Relaxed structures: Pnma Ca2Sn(100) on P42/mnm SnO2(100)

2 cells of Ca2Sn(100) on 6 of SnO2(100), with [001] along [010]; the film is strained by −0.3% and −4.6% in the plane and +3.1% along its normal. The learned potential PET-MAD placed the film on the substrate, for up to three pairs of terminations. DFT then relaxed up to 6 Å on each side of the interface, with the rest of the substrate held and the rest of the film rigid, and the same atoms of each slab alone.

The strained slab of Pnma Ca2Sn(100) alone (48 Ca and 24 Sn atoms), relaxed in r2SCAN+rVV10:
72
Lattice="0 9.5039 0 -9.6145 0 0 0 0 38.4" pbc="T T F"
Ca -8.209 3.099 7.562
Ca -3.403 3.096 7.563
Ca -8.213 8.775 7.906
Ca -3.409 8.774 7.904
Sn -5.806 1.23 8.705
Sn -0.999 1.231 8.701
Sn -8.208 5.965 9.133
Sn -3.401 5.965 9.13
Ca -5.803 4.229 9.897
Ca -0.996 4.229 9.897
Ca -5.8 7.855 10.737
Ca -0.995 7.853 10.736
Ca -8.208 1.716 11.244
Ca -3.399 1.717 11.25
Ca -8.209 5.441 12.281
Ca -3.402 5.441 12.28
Sn -5.805 3.658 13.048
Sn -0.997 3.658 13.048
Sn -8.208 8.408 13.12
Sn -3.401 8.408 13.12
Ca -5.804 0.672 13.896
Ca -0.997 0.672 13.896
Ca -5.805 6.461 14.913
Ca -0.998 6.461 14.913
Ca -8.208 3.059 15.33
Ca -3.401 3.059 15.33
Ca -8.209 8.847 16.347
Ca -3.401 8.847 16.347
Sn -5.805 1.111 17.124
Sn -0.998 1.111 17.124
Sn -8.208 5.864 17.198
Sn -3.401 5.864 17.198
Ca -5.805 4.095 17.973
Ca -0.997 4.095 17.973
Ca -5.805 7.81 18.99
Ca -0.998 7.81 18.99
Ca -8.209 1.709 19.406
Ca -3.401 1.709 19.406
Ca -8.208 5.424 20.423
Ca -3.401 5.424 20.423
Sn -5.805 3.658 21.201
Sn -0.997 3.658 21.201
Sn -8.208 8.408 21.274
Sn -3.401 8.408 21.274
Ca -5.804 0.672 22.049
Ca -0.997 0.672 22.049
Ca -5.805 6.461 23.067
Ca -0.998 6.461 23.067
Ca -8.208 3.059 23.484
Ca -3.401 3.059 23.484
Ca -8.209 8.847 24.5
Ca -3.401 8.847 24.5
Sn -5.805 1.111 25.277
Sn -0.998 1.111 25.277
Sn -8.208 5.864 25.351
Sn -3.401 5.864 25.351
Ca -5.805 4.079 26.116
Ca -0.998 4.079 26.116
Ca -5.802 7.803 27.153
Ca -0.995 7.803 27.153
Ca -8.205 1.669 27.656
Ca -3.398 1.669 27.656
Ca -8.207 5.295 28.499
Ca -3.4 5.295 28.499
Sn -5.805 3.561 29.265
Sn -0.998 3.561 29.265
Sn -8.21 8.292 29.691
Sn -3.403 8.292 29.691
Ca -5.811 0.746 30.486
Ca -1.004 0.746 30.486
Ca -5.807 6.425 30.838
Ca -1 6.425 30.838
